Relaxed point defects in KSrNb2O6 (Fm-3m)

Each is one defect in a periodic cell, named by the atoms that it adds and removes. Nearby atoms may have rearranged, and its site needn't be the most stable one. Unless it was free, the lattice is the bulk crystal's, which may come from another functional.

One O vacancy (K6Nb12O35Sr6, net moment 1.2 μB), relaxed in r2SCAN:
59
Lattice="8.0293 4.0147 -4.0147 4.0147 -8.0293 -4.0147 -8.0293 4.0147 -4.0147" pbc="T T T"
O 0 -1.986 -10.015
Nb 2.01 -2.007 -10.028
O 2.079 0.025 -10.029
O 5.947 0.025 -10.03
Nb 1.928 2.008 -10.037
O 2.079 2 -8.054
O 5.947 2.001 -8.054
O -2.079 -2 -8.004
O 2.01 -2.005 -8.027
O 6.018 -2.005 -8.028
K 0 0 -8.029
Sr 4.02 -0.049 -7.98
Sr -0.027 4.057 -7.995
O 0 -5.997 -5.997
Nb 6.019 -6.013 -6.021
O 2.012 -4.014 -6.02
O 6.019 -4.013 -6.02
Nb -1.928 -2.008 -6.021
O -0.016 -2.008 -6.022
Nb 2.029 -2.008 -6.022
O 4.015 -2.007 -6.022
Nb 6 -2.007 -6.022
O 8.046 -2.007 -6.022
O -5.947 -0.025 -6.029
O -2.079 -0.025 -6.03
O 2.01 -0.002 -6.024
O 6.018 -0.001 -6.024
O -4.015 2.035 -6.017
Nb -2.01 2.007 -6.031
O 0 1.986 -6.043
Nb 2.01 1.999 -6.023
O 4.015 2.013 -5.994
Nb 6.014 2.004 -6.017
O -2.007 4.015 -6.022
O 2.014 4.018 -6.023
O 0 5.994 -6.027
Nb 2 6.017 -6.019
Sr 4.009 -3.966 -4.064
Sr 3.987 3.98 -4.057
O 2.082 -6.015 -3.99
K 0 -4.015 -4.015
O 2.012 -2.009 -4.016
O 6.019 -2.01 -4.017
K -4.015 0.026 -3.989
Sr 0.027 0.034 -3.972
K 4.015 0.009 -4.006
O -6.022 2.007 -4.015
O -2.014 2.007 -4.012
O 2.007 2.007 -4.015
O 6.028 2.008 -4.018
Sr -3.987 3.972 -4.049
K 0 4.006 -4.023
O 0 -2.032 -2.032
Nb 2.015 -2.002 -2.011
O -2.007 0 -2.007
O 2.001 -0.003 -2.007
Nb -2 2.011 -2.013
O 0 2.002 -2.035
K 0 -0.026 -0.026
